Relaxed crystal structures

Ba7CaW8O32 (I-4), relaxed in B3LYP:
{"group": "I-4", "cell": {"a": 8.028, "c": 25.4}, "sites": [["Ba", "2a", 0, 0, 0], ["Ba", "2b", 0, 0, 0.5], ["Ba", "2c", 0, 0.5, 0.25], ["Ba", "8g", 0.2469, 0.2493, 0.6268], ["Ca", "2d", 0, 0.5, 0.75], ["W", "4e", 0, 0, 0.2505], ["W", "4f", 0, 0.5, 0.0004], ["W", "8g", 0.2424, 0.2547, 0.8699], ["O", "8g", 0.0449, 0.8222, 0.2903], ["O", "8g", 0.0471, 0.8175, 0.7872], ["O", "8g", 0.0574, 0.3233, 0.5382], ["O", "8g", 0.0572, 0.3246, 0.0397], ["O", "8g", 0.0714, 0.201, 0.9114], ["O", "8g", 0.0717, 0.6826, 0.6707], ["O", "8g", 0.0718, 0.703, 0.1664], ["O", "8g", 0.0827, 0.1862, 0.4089]]}

Ba7TiW8O32 (I-4), relaxed in B3LYP:
{"group": "I-4", "cell": {"a": 8.045, "c": 24.993}, "sites": [["Ba", "2a", 0, 0, 0], ["Ba", "2b", 0, 0, 0.5], ["Ba", "2c", 0, 0.5, 0.25], ["Ba", "8g", 0.2431, 0.2437, 0.128], ["Ti", "2d", 0, 0.5, 0.75], ["W", "4e", 0, 0, 0.2522], ["W", "4f", 0, 0.5, 0.0006], ["W", "8g", 0.2339, 0.7397, 0.6345], ["O", "8g", 0.041, 0.1779, 0.2116], ["O", "8g", 0.0439, 0.1807, 0.7087], ["O", "8g", 0.0585, 0.6742, 0.4594], ["O", "8g", 0.0593, 0.6774, 0.9621], ["O", "8g", 0.0674, 0.7902, 0.5903], ["O", "8g", 0.0691, 0.325, 0.8219], ["O", "8g", 0.0725, 0.2941, 0.3326], ["O", "8g", 0.094, 0.8256, 0.095]]}

Ba7LuW8O32 (I-4), relaxed in B3LYP:
{"group": "I-4", "cell": {"a": 7.962, "c": 25.231}, "sites": [["Ba", "2a", 0, 0, 0], ["Ba", "2b", 0, 0, 0.5], ["Ba", "2c", 0, 0.5, 0.25], ["Ba", "8g", 0.2455, 0.2472, 0.1288], ["Lu", "2d", 0, 0.5, 0.75], ["W", "4e", 0, 0, 0.2502], ["W", "4f", 0, 0.5, 0.0003], ["W", "8g", 0.2359, 0.7415, 0.633], ["O", "8g", 0.0359, 0.1835, 0.2102], ["O", "8g", 0.0415, 0.2046, 0.7178], ["O", "8g", 0.0582, 0.676, 0.46], ["O", "8g", 0.0586, 0.6785, 0.9617], ["O", "8g", 0.0633, 0.3273, 0.8269], ["O", "8g", 0.0674, 0.7946, 0.5898], ["O", "8g", 0.0702, 0.2849, 0.3316], ["O", "8g", 0.088, 0.8164, 0.0938]]}

LiBa7W8O32 (I-4), relaxed in B3LYP:
{"group": "I-4", "cell": {"a": 8.06, "c": 25.438}, "sites": [["Li", "2a", 0, 0, 0], ["Ba", "2b", 0, 0, 0.5], ["Ba", "2c", 0, 0.5, 0.25], ["Ba", "2d", 0, 0.5, 0.75], ["Ba", "8g", 0.2413, 0.2468, 0.1234], ["W", "4e", 0, 0, 0.2515], ["W", "4f", 0, 0.5, 0.5001], ["W", "8g", 0.2458, 0.2506, 0.8781], ["O", "8g", 0.0468, 0.6775, 0.4607], ["O", "8g", 0.0481, 0.6771, 0.9605], ["O", "8g", 0.0555, 0.176, 0.2125], ["O", "8g", 0.0556, 0.1756, 0.7095], ["O", "8g", 0.0684, 0.7986, 0.5843], ["O", "8g", 0.0724, 0.3011, 0.8374], ["O", "8g", 0.0779, 0.8098, 0.0817], ["O", "8g", 0.0788, 0.3081, 0.3394]]}

Ba7ZnW8O32 (I-4), no spin, relaxed in B3LYP:
{"group": "I-4", "cell": {"a": 8.079, "c": 24.666}, "sites": [["Ba", "2a", 0, 0, 0], ["Ba", "2b", 0, 0, 0.5], ["Ba", "2c", 0, 0.5, 0.25], ["Ba", "8g", 0.2359, 0.2378, 0.1287], ["Zn", "2d", 0, 0.5, 0.75], ["W", "4e", 0, 0, 0.2554], ["W", "4f", 0, 0.5, 0.0013], ["W", "8g", 0.2229, 0.7357, 0.6385], ["O", "8g", 0.0391, 0.1777, 0.2142], ["O", "8g", 0.0402, 0.1757, 0.7032], ["O", "8g", 0.06, 0.6725, 0.458], ["O", "8g", 0.0616, 0.678, 0.9634], ["O", "8g", 0.0629, 0.7816, 0.5911], ["O", "8g", 0.0673, 0.3328, 0.8151], ["O", "8g", 0.0741, 0.2926, 0.3325], ["O", "8g", 0.1079, 0.8391, 0.0995]]}

KBa7W8O32 (I-4), relaxed in r2SCAN:
{"group": "I-4", "cell": {"a": 7.993, "c": 25.27}, "sites": [["K", "2a", 0, 0, 0], ["Ba", "2b", 0, 0, 0.5], ["Ba", "2c", 0, 0.5, 0.25], ["Ba", "2d", 0, 0.5, 0.75], ["Ba", "8g", 0.2445, 0.2446, 0.1239], ["W", "4e", 0, 0, 0.2514], ["W", "4f", 0, 0.5, 0.0003], ["W", "8g", 0.246, 0.7529, 0.6254], ["O", "8g", 0.0498, 0.6745, 0.9599], ["O", "8g", 0.0501, 0.6797, 0.4603], ["O", "8g", 0.0515, 0.177, 0.2116], ["O", "8g", 0.0514, 0.1785, 0.7094], ["O", "8g", 0.0675, 0.8034, 0.586], ["O", "8g", 0.0693, 0.2987, 0.335], ["O", "8g", 0.0735, 0.302, 0.8352], ["O", "8g", 0.0769, 0.7959, 0.086]]}

LiBa7W8O32 (I-4), relaxed in r2SCAN:
{"group": "I-4", "cell": {"a": 7.96, "c": 24.933}, "sites": [["Li", "2a", 0, 0, 0], ["Ba", "2b", 0, 0, 0.5], ["Ba", "2c", 0, 0.5, 0.25], ["Ba", "2d", 0, 0.5, 0.75], ["Ba", "8g", 0.2411, 0.2477, 0.1228], ["W", "4e", 0, 0, 0.2515], ["W", "4f", 0, 0.5, 0.5006], ["W", "8g", 0.2446, 0.2495, 0.8792], ["O", "8g", 0.0406, 0.6804, 0.4599], ["O", "8g", 0.042, 0.6803, 0.9594], ["O", "8g", 0.0543, 0.1776, 0.7085], ["O", "8g", 0.0545, 0.1783, 0.2119], ["O", "8g", 0.0653, 0.7956, 0.5835], ["O", "8g", 0.0708, 0.2967, 0.8367], ["O", "8g", 0.0743, 0.8095, 0.0795], ["O", "8g", 0.0781, 0.3085, 0.3396]]}

Ba7VW8O32 (P1), relaxed in B3LYP:
{"group": "P1", "cell": {"a": 8.06, "b": 14.012, "c": 8.031, "alpha": 73.45, "beta": 90.31, "gamma": 108.32}, "sites": [["V", "1a", 0.6266, 0.1547, 0.526], ["Ba", "1a", 0.5603, 0.373, 0.6962], ["Ba", "1a", 0.9459, 0.6274, 0.8123], ["Ba", "1a", 0.8188, 0.8827, 0.9312], ["Ba", "1a", 0.1772, 0.1239, 0.0707], ["Ba", "1a", 0.055, 0.3731, 0.1829], ["Ba", "1a", 0.4327, 0.6268, 0.307], ["Ba", "1a", 0.3206, 0.8792, 0.4519], ["W", "1a", 0.1875, 0.1283, 0.5629], ["W", "1a", 0.0309, 0.3521, 0.6801], ["W", "1a", 0.4402, 0.6239, 0.8072], ["W", "1a", 0.3506, 0.9052, 0.9247], ["W", "1a", 0.672, 0.1251, 0.1006], ["W", "1a", 0.561, 0.3739, 0.195], ["W", "1a", 0.9399, 0.6277, 0.3125], ["W", "1a", 0.8171, 0.8679, 0.4417], ["O", "1a", 0.0599, 0.2073, 0.4642], ["O", "1a", 0.1827, 0.2865, 0.7737], ["O", "1a", 0.0039, 0.428, 0.8157], ["O", "1a", 0.1917, 0.0441, 0.4356], ["O", "1a", 0.4153, 0.2067, 0.5639], ["O", "1a", 0.8148, 0.2684, 0.6548], ["O", "1a", 0.1314, 0.4405, 0.4727], ["O", "1a", 0.0996, 0.0551, 0.7822], ["O", "1a", 0.3026, 0.6989, 0.7127], ["O", "1a", 0.4617, 0.8124, 0.0119], ["O", "1a", 0.2994, 0.9583, 0.0894], ["O", "1a", 0.4521, 0.5439, 0.6731], ["O", "1a", 0.6578, 0.7021, 0.8273], ["O", "1a", 0.1455, 0.8311, 0.8706], ["O", "1a", 0.4652, 0.9993, 0.7206], ["O", "1a", 0.3393, 0.5456, 0.0211], ["O", "1a", 0.5449, 0.2023, 0.9851], ["O", "1a", 0.692, 0.293, 0.2971], ["O", "1a", 0.5449, 0.4538, 0.3272], ["O", "1a", 0.6631, 0.0236, 1.0089], ["O", "1a", 0.8976, 0.2021, 0.0816], ["O", "1a", 0.3439, 0.299, 0.1709], ["O", "1a", 0.6611, 0.4515, 0.9818], ["O", "1a", 0.5878, 0.0726, 0.3295], ["O", "1a", 0.8106, 0.7069, 0.2088], ["O", "1a", 0.9537, 0.7895, 0.5294], ["O", "1a", 0.806, 0.9445, 0.5788], ["O", "1a", 0.9562, 0.55, 0.175], ["O", "1a", 0.1591, 0.7044, 0.3292], ["O", "1a", 0.5956, 0.7918, 0.4247], ["O", "1a", 0.9102, 0.9491, 0.2276], ["O", "1a", 0.8392, 0.5497, 0.5264]]}

NaBa7W8O32 (I-4), relaxed in B3LYP:
{"group": "I-4", "cell": {"a": 8.066, "c": 25.554}, "sites": [["Na", "2a", 0, 0, 0], ["Ba", "2b", 0, 0, 0.5], ["Ba", "2c", 0, 0.5, 0.25], ["Ba", "2d", 0, 0.5, 0.75], ["Ba", "8g", 0.2423, 0.2461, 0.1238], ["W", "4e", 0, 0, 0.2514], ["W", "4f", 0, 0.5, 0.0001], ["W", "8g", 0.2482, 0.2518, 0.8768], ["O", "8g", 0.0487, 0.6773, 0.4608], ["O", "8g", 0.0496, 0.6759, 0.9607], ["O", "8g", 0.0548, 0.1757, 0.2124], ["O", "8g", 0.055, 0.1759, 0.7098], ["O", "8g", 0.0689, 0.8005, 0.5849], ["O", "8g", 0.0734, 0.3026, 0.8369], ["O", "8g", 0.0762, 0.3052, 0.3381], ["O", "8g", 0.078, 0.8058, 0.0838]]}

Ba7ScW8O32 (I-4), relaxed in B3LYP:
{"group": "I-4", "cell": {"a": 8.03, "c": 25.161}, "sites": [["Ba", "2a", 0, 0, 0], ["Ba", "2b", 0, 0, 0.5], ["Ba", "2c", 0, 0.5, 0.25], ["Ba", "8g", 0.2452, 0.2455, 0.6277], ["Sc", "2d", 0, 0.5, 0.75], ["W", "4e", 0, 0, 0.2491], ["W", "4f", 0, 0.5, 0.0006], ["W", "8g", 0.2365, 0.2583, 0.8672], ["O", "8g", 0.0414, 0.822, 0.2896], ["O", "8g", 0.0447, 0.8176, 0.7891], ["O", "8g", 0.0583, 0.3252, 0.0403], ["O", "8g", 0.0588, 0.3229, 0.538], ["O", "8g", 0.0687, 0.2056, 0.9105], ["O", "8g", 0.0693, 0.6751, 0.6748], ["O", "8g", 0.0725, 0.7056, 0.1673], ["O", "8g", 0.0899, 0.179, 0.4064]]}
